Relaxed crystal structures

TiTaN2 (P63/mmc), no spin, relaxed in r2SCAN:
{"group": "P6_3/mmc", "cell": {"a": 2.931, "c": 11.079}, "sites": [["Ti", "2a", 0, 0, 0], ["Ta", "2b", 0, 0, 0.25], ["N", "4f", "1/3", "2/3", 0.1216]]}
